Relaxed structures from a DFT study of atomic F adsorbed on Al-terminated RuAl(100) precovered with 16.7 F per nm²

They can include metastable forms and reference structures, such as a clean host or a free molecule. Learned potentials proposed many of the starting structures, and made any amorphous part.

A slab (Al48F19Ru36), relaxed in rev-vdW-DF2 with the first 48 atoms held:
103
Lattice="10.7907 0 0 -4.1503 9.9606 0 0 0 25" pbc="T T F"
Al 0 0 6
Al 4.15 0.83 6
Al 8.3 1.66 6
Al 1.66 2.49 6
Al 5.81 3.32 6
Al -0.83 4.15 6
Al 3.32 4.98 6
Al 7.471 5.81 6
Al 0.83 6.64 6
Al 4.98 7.471 6
Al -1.66 8.3 6
Al 2.49 9.131 6
Ru 2.075 0.415 7.496
Ru 6.225 1.245 7.496
Ru -0.415 2.075 7.496
Ru 3.735 2.905 7.496
Ru 7.886 3.735 7.496
Ru 1.245 4.565 7.496
Ru 5.395 5.395 7.496
Ru -1.245 6.225 7.496
Ru 2.905 7.056 7.496
Ru 7.055 7.886 7.496
Ru 0.415 8.716 7.496
Ru 4.565 9.546 7.496
Al 0 0 8.993
Al 4.15 0.83 8.993
Al 8.3 1.66 8.993
Al 1.66 2.49 8.993
Al 5.81 3.32 8.993
Al -0.83 4.15 8.993
Al 3.32 4.98 8.993
Al 7.471 5.81 8.993
Al 0.83 6.64 8.993
Al 4.98 7.471 8.993
Al -1.66 8.3 8.993
Al 2.49 9.131 8.993
Ru 2.075 0.415 10.489
Ru 6.225 1.245 10.489
Ru -0.415 2.075 10.489
Ru 3.735 2.905 10.489
Ru 7.886 3.735 10.489
Ru 1.245 4.565 10.489
Ru 5.395 5.395 10.489
Ru -1.245 6.225 10.489
Ru 2.905 7.056 10.489
Ru 7.055 7.886 10.489
Ru 0.415 8.716 10.489
Ru 4.565 9.546 10.489
Al 0.044 0.08 11.939
Al -0.858 4.087 11.942
Al 0.877 6.691 11.942
Al 4.924 7.399 11.939
Al 4.168 0.822 12.006
Al 8.332 1.631 11.981
Al 1.621 2.499 11.99
Al 5.825 3.307 12.005
Al 3.297 5.013 11.991
Al 7.417 5.785 12.027
Al -1.657 8.36 12.027
Al 2.53 9.113 11.981
Ru -1.208 6.2 13.225
Ru 6.301 1.195 13.446
Ru 3.679 2.943 13.429
Ru 1.208 4.59 13.393
Ru 2.086 0.458 13.507
Ru 5.36 5.369 13.506
Ru 6.819 8.043 13.471
Ru 4.711 9.449 13.457
Ru -0.452 2.111 13.551
Ru 7.934 3.677 13.556
Ru 2.857 7.076 13.551
Ru 0.488 8.693 13.556
F -2.461 7.036 14.918
Al 4.209 0.888 14.956
Al 5.779 3.244 14.956
F -0.16 5.502 15.051
Al 1.47 2.702 15.216
Al 3.052 5.074 15.215
Al 0.343 0.206 15.347
Al 8.485 1.422 15.252
Al 4.922 7.075 15.347
Al 2.781 9.053 15.253
Al 7.244 5.484 15.453
Al -1.446 8.635 15.454
Al -1.206 3.925 15.574
Al 0.893 7.074 15.575
F 4.987 2.071 16.131
F 7.169 0.616 16.236
F 2.8 3.529 16.171
F 9.704 0.426 16.348
F 4.169 8.309 16.348
F 3.571 0.014 16.406
F 1.302 1.388 16.418
F 0.284 3.589 16.45
F 6.341 4.168 16.406
F 4.2 5.734 16.417
F 6.398 6.778 16.404
F -2.966 8.918 16.404
F -2.123 5.168 16.543
F 1.777 5.828 16.45
F -0.607 7.443 16.543
F 8.673 2.671 16.551
F 1.7 8.399 16.552

A slab (Al48F19Ru36), relaxed in rev-vdW-DF2 with the first 48 atoms held:
103
Lattice="10.7907 0 0 -4.1503 9.9606 0 0 0 25" pbc="T T F"
Al 0 0 6
Al 4.15 0.83 6
Al 8.3 1.66 6
Al 1.66 2.49 6
Al 5.81 3.32 6
Al -0.83 4.15 6
Al 3.32 4.98 6
Al 7.471 5.81 6
Al 0.83 6.64 6
Al 4.98 7.471 6
Al -1.66 8.3 6
Al 2.49 9.131 6
Ru 2.075 0.415 7.496
Ru 6.225 1.245 7.496
Ru -0.415 2.075 7.496
Ru 3.735 2.905 7.496
Ru 7.886 3.735 7.496
Ru 1.245 4.565 7.496
Ru 5.395 5.395 7.496
Ru -1.245 6.225 7.496
Ru 2.905 7.056 7.496
Ru 7.055 7.886 7.496
Ru 0.415 8.716 7.496
Ru 4.565 9.546 7.496
Al 0 0 8.993
Al 4.15 0.83 8.993
Al 8.3 1.66 8.993
Al 1.66 2.49 8.993
Al 5.81 3.32 8.993
Al -0.83 4.15 8.993
Al 3.32 4.98 8.993
Al 7.471 5.81 8.993
Al 0.83 6.64 8.993
Al 4.98 7.471 8.993
Al -1.66 8.3 8.993
Al 2.49 9.131 8.993
Ru 2.075 0.415 10.489
Ru 6.225 1.245 10.489
Ru -0.415 2.075 10.489
Ru 3.735 2.905 10.489
Ru 7.886 3.735 10.489
Ru 1.245 4.565 10.489
Ru 5.395 5.395 10.489
Ru -1.245 6.225 10.489
Ru 2.905 7.056 10.489
Ru 7.055 7.886 10.489
Ru 0.415 8.716 10.489
Ru 4.565 9.546 10.489
Al 10.722 0.046 11.889
Al 5.915 3.25 11.87
Al 3.215 5.05 11.87
Al -1.591 8.255 11.89
Al 4.138 0.85 12.007
Al 1.682 2.487 12.007
Al -0.83 4.15 12.046
Al 7.448 5.814 12.007
Al 4.992 7.451 12.007
Al 2.49 9.13 12.046
Al 8.29 1.667 12.053
Al 0.84 6.633 12.053
Ru 3.898 3.15 13.328
Ru 5.232 5.151 13.329
Ru 1.907 0.163 13.468
Ru -0.352 2.05 13.494
Ru -1.308 6.25 13.494
Ru 7.223 8.137 13.468
Ru 0.368 8.764 13.494
Ru 4.613 9.497 13.494
Ru 6.155 1.294 13.579
Ru 7.812 3.782 13.579
Ru 1.318 4.519 13.579
Ru 2.976 7.006 13.579
Al 8.297 1.662 15.004
F 2.971 1.759 14.964
Al -0.83 4.15 15.008
F 6.16 6.542 14.964
Al 0.833 6.638 15.004
Al 2.49 9.131 15.009
Al 10.597 0.129 15.34
Al -1.467 8.172 15.34
Al 4.412 0.645 15.522
Al 1.388 2.66 15.522
F 4.565 4.15 15.477
Al 7.742 5.641 15.522
Al 4.719 7.656 15.522
Al 6.102 3.126 15.664
Al 3.028 5.175 15.664
F 9.336 0.97 16.341
F -0.205 7.33 16.34
F 1.018 1.065 16.375
F -2.678 7.236 16.375
F 6.049 8.611 16.375
F -1.069 9.65 16.374
F 7.396 2.263 16.543
F 0.015 3.35 16.454
F -1.675 4.951 16.454
F 1.734 6.038 16.543
F 3.554 8.658 16.454
F 1.426 9.603 16.454
F 4.883 2.047 16.59
F 2.501 3.635 16.59
F 6.629 4.666 16.59
F 4.247 6.253 16.59

A slab (Al48F19Ru36), relaxed in rev-vdW-DF2 with the first 48 atoms held:
103
Lattice="10.7907 0 0 -4.1503 9.9606 0 0 0 25" pbc="T T F"
Al 0 0 6
Al 4.15 0.83 6
Al 8.3 1.66 6
Al 1.66 2.49 6
Al 5.81 3.32 6
Al -0.83 4.15 6
Al 3.32 4.98 6
Al 7.471 5.81 6
Al 0.83 6.64 6
Al 4.98 7.471 6
Al -1.66 8.3 6
Al 2.49 9.131 6
Ru 2.075 0.415 7.496
Ru 6.225 1.245 7.496
Ru -0.415 2.075 7.496
Ru 3.735 2.905 7.496
Ru 7.886 3.735 7.496
Ru 1.245 4.565 7.496
Ru 5.395 5.395 7.496
Ru -1.245 6.225 7.496
Ru 2.905 7.056 7.496
Ru 7.055 7.886 7.496
Ru 0.415 8.716 7.496
Ru 4.565 9.546 7.496
Al 0 0 8.993
Al 4.15 0.83 8.993
Al 8.3 1.66 8.993
Al 1.66 2.49 8.993
Al 5.81 3.32 8.993
Al -0.83 4.15 8.993
Al 3.32 4.98 8.993
Al 7.471 5.81 8.993
Al 0.83 6.64 8.993
Al 4.98 7.471 8.993
Al -1.66 8.3 8.993
Al 2.49 9.131 8.993
Ru 2.075 0.415 10.489
Ru 6.225 1.245 10.489
Ru -0.415 2.075 10.489
Ru 3.735 2.905 10.489
Ru 7.886 3.735 10.489
Ru 1.245 4.565 10.489
Ru 5.395 5.395 10.489
Ru -1.245 6.225 10.489
Ru 2.905 7.056 10.489
Ru 7.055 7.886 10.489
Ru 0.415 8.716 10.489
Ru 4.565 9.546 10.489
Al 0.044 0.08 11.939
Al -0.858 4.087 11.942
Al 0.877 6.691 11.942
Al 4.924 7.399 11.939
Al 4.168 0.822 12.006
Al 8.332 1.631 11.981
Al 1.621 2.499 11.99
Al 5.825 3.307 12.005
Al 3.297 5.013 11.991
Al 7.417 5.784 12.027
Al -1.657 8.36 12.027
Al 2.53 9.113 11.981
Ru -1.208 6.2 13.224
Ru 6.301 1.195 13.446
Ru 3.679 2.943 13.429
Ru 1.208 4.59 13.393
Ru 2.086 0.458 13.507
Ru 5.36 5.369 13.507
Ru 6.819 8.043 13.471
Ru 4.711 9.448 13.457
Ru -0.452 2.111 13.551
Ru 7.934 3.677 13.556
Ru 2.858 7.076 13.551
Ru 0.488 8.693 13.556
F -2.462 7.036 14.918
Al 4.209 0.888 14.956
Al 5.779 3.244 14.956
F -0.16 5.502 15.051
Al 1.47 2.702 15.216
Al 3.052 5.074 15.216
Al 0.343 0.206 15.347
Al 8.485 1.422 15.252
Al 4.922 7.075 15.347
Al 2.781 9.053 15.253
Al 7.244 5.484 15.454
Al -1.446 8.635 15.454
Al -1.206 3.925 15.574
Al 0.893 7.074 15.574
F 4.987 2.071 16.131
F 7.169 0.616 16.236
F 2.8 3.529 16.171
F 9.704 0.426 16.348
F 4.169 8.309 16.348
F 3.571 0.014 16.406
F 1.303 1.388 16.418
F 0.284 3.589 16.449
F 6.341 4.168 16.406
F 4.2 5.734 16.418
F 1.777 5.828 16.45
F 6.398 6.778 16.404
F -2.965 8.918 16.405
F -2.123 5.168 16.543
F -0.607 7.443 16.543
F 8.673 2.671 16.551
F 1.7 8.398 16.552

A slab (Al48F19Ru36), relaxed in rev-vdW-DF2 with the first 48 atoms held:
103
Lattice="10.7907 0 0 -4.1503 9.9606 0 0 0 25" pbc="T T F"
Al 0 0 6
Al 4.15 0.83 6
Al 8.3 1.66 6
Al 1.66 2.49 6
Al 5.81 3.32 6
Al -0.83 4.15 6
Al 3.32 4.98 6
Al 7.471 5.81 6
Al 0.83 6.64 6
Al 4.98 7.471 6
Al -1.66 8.3 6
Al 2.49 9.131 6
Ru 2.075 0.415 7.496
Ru 6.225 1.245 7.496
Ru -0.415 2.075 7.496
Ru 3.735 2.905 7.496
Ru 7.886 3.735 7.496
Ru 1.245 4.565 7.496
Ru 5.395 5.395 7.496
Ru -1.245 6.225 7.496
Ru 2.905 7.056 7.496
Ru 7.055 7.886 7.496
Ru 0.415 8.716 7.496
Ru 4.565 9.546 7.496
Al 0 0 8.993
Al 4.15 0.83 8.993
Al 8.3 1.66 8.993
Al 1.66 2.49 8.993
Al 5.81 3.32 8.993
Al -0.83 4.15 8.993
Al 3.32 4.98 8.993
Al 7.471 5.81 8.993
Al 0.83 6.64 8.993
Al 4.98 7.471 8.993
Al -1.66 8.3 8.993
Al 2.49 9.131 8.993
Ru 2.075 0.415 10.489
Ru 6.225 1.245 10.489
Ru -0.415 2.075 10.489
Ru 3.735 2.905 10.489
Ru 7.886 3.735 10.489
Ru 1.245 4.565 10.489
Ru 5.395 5.395 10.489
Ru -1.245 6.225 10.489
Ru 2.905 7.056 10.489
Ru 7.055 7.886 10.489
Ru 0.415 8.716 10.489
Ru 4.565 9.546 10.489
Al 4.21 0.795 11.915
Al 1.605 2.532 11.915
Al 7.48 5.757 11.931
Al 4.928 7.459 11.931
Al 0.046 0.059 11.973
Al 8.305 1.7 12.022
Al 5.755 3.32 12.03
Al -0.854 4.128 12.028
Al 3.341 4.929 12.03
Al 0.865 6.66 12.021
Al -1.624 8.366 11.973
Al 2.479 9.1 12.028
Ru 7.039 7.86 13.224
Ru -1.237 6.241 13.365
Ru 4.577 9.559 13.365
Ru 6.208 1.27 13.531
Ru -0.356 2.059 13.53
Ru 3.502 2.556 13.546
Ru 1.274 4.559 13.53
Ru 5.515 5.575 13.529
Ru 0.378 8.764 13.53
Ru 2.141 0.515 13.555
Ru 7.763 3.777 13.564
Ru 2.991 6.959 13.563
Al 8.443 1.601 15.002
F 4.494 4.043 15.011
Al -0.993 4.234 14.98
Al 0.721 6.749 15.002
Al 2.63 9.012 14.98
F -2.52 7.096 15.09
F 5.859 8.703 15.09
Al 4.61 0.667 15.437
Al 1.333 2.852 15.437
Al 0.264 0.284 15.497
Al 6.091 3 15.517
Al 2.917 5.116 15.517
Al -1.499 8.654 15.497
Al 7.265 5.549 15.578
Al 4.818 7.18 15.578
F 9.533 0.789 16.338
F -0.448 7.443 16.338
F 7.472 2.12 16.436
F -0.039 3.649 16.404
F -1.99 5.086 16.375
F 1.573 6.052 16.435
F 3.8 8.42 16.375
F 1.723 9.668 16.404
F 4.882 2.099 16.525
F 2.55 3.654 16.525
F -2.988 9.006 16.511
F 3.394 0.009 16.552
F 1.193 1.476 16.552
F 6.326 6.791 16.55
F 6.376 4.348 16.654
F 4.052 5.897 16.654

A slab (Al48F18Ru36), relaxed in rev-vdW-DF2 with the first 48 atoms held:
102
Lattice="10.7907 0 0 -4.1503 9.9606 0 0 0 25" pbc="T T F"
Al 0 0 6
Al 4.15 0.83 6
Al 8.3 1.66 6
Al 1.66 2.49 6
Al 5.81 3.32 6
Al -0.83 4.15 6
Al 3.32 4.98 6
Al 7.471 5.81 6
Al 0.83 6.64 6
Al 4.98 7.471 6
Al -1.66 8.3 6
Al 2.49 9.131 6
Ru 2.075 0.415 7.496
Ru 6.225 1.245 7.496
Ru -0.415 2.075 7.496
Ru 3.735 2.905 7.496
Ru 7.886 3.735 7.496
Ru 1.245 4.565 7.496
Ru 5.395 5.395 7.496
Ru -1.245 6.225 7.496
Ru 2.905 7.056 7.496
Ru 7.055 7.886 7.496
Ru 0.415 8.716 7.496
Ru 4.565 9.546 7.496
Al 0 0 8.993
Al 4.15 0.83 8.993
Al 8.3 1.66 8.993
Al 1.66 2.49 8.993
Al 5.81 3.32 8.993
Al -0.83 4.15 8.993
Al 3.32 4.98 8.993
Al 7.471 5.81 8.993
Al 0.83 6.64 8.993
Al 4.98 7.471 8.993
Al -1.66 8.3 8.993
Al 2.49 9.131 8.993
Ru 2.075 0.415 10.489
Ru 6.225 1.245 10.489
Ru -0.415 2.075 10.489
Ru 3.735 2.905 10.489
Ru 7.886 3.735 10.489
Ru 1.245 4.565 10.489
Ru 5.395 5.395 10.489
Ru -1.245 6.225 10.489
Ru 2.905 7.056 10.489
Ru 7.055 7.886 10.489
Ru 0.415 8.716 10.489
Ru 4.565 9.546 10.489
Al 10.71 0.053 11.898
Al 5.889 3.268 11.896
Al 3.241 5.033 11.896
Al -1.58 8.247 11.898
Al 4.124 0.847 12.006
Al 8.3 1.66 12.048
Al 1.686 2.473 12.005
Al -0.83 4.15 12.02
Al 7.445 5.828 12.006
Al 0.83 6.64 12.048
Al 5.006 7.454 12.005
Al 2.49 9.13 12.02
Ru 1.9 0.153 13.469
Ru 6.161 1.257 13.517
Ru -0.351 2.066 13.517
Ru 3.91 3.167 13.47
Ru 7.85 3.79 13.517
Ru 1.28 4.511 13.517
Ru 5.221 5.134 13.47
Ru -1.31 6.235 13.517
Ru 2.97 7.044 13.517
Ru 7.23 8.147 13.469
Ru 0.381 8.771 13.517
Ru 4.599 9.49 13.517
F 2.904 1.659 14.92
F 6.226 6.641 14.92
Al 8.3 1.661 14.976
Al -0.83 4.15 15.032
Al 0.831 6.64 14.976
Al 2.49 9.131 15.032
Al 10.551 0.16 15.375
Al 6.052 3.159 15.377
Al 3.079 5.141 15.377
Al -1.421 8.141 15.375
Al 4.413 0.658 15.491
Al 1.4 2.667 15.491
Al 7.73 5.634 15.491
Al 4.717 7.643 15.491
F 9.288 1.002 16.386
F 0.995 1.096 16.395
F 4.815 2.227 16.398
F 7.314 2.318 16.388
F 2.694 3.641 16.398
F 6.437 4.66 16.398
F 1.816 5.983 16.388
F 4.315 6.074 16.398
F -2.655 7.205 16.395
F -0.158 7.299 16.385
F 6.011 8.621 16.396
F -1.031 9.64 16.395
F 0.153 3.496 16.481
F -1.813 4.805 16.48
F 3.472 8.475 16.481
F 1.508 9.786 16.48
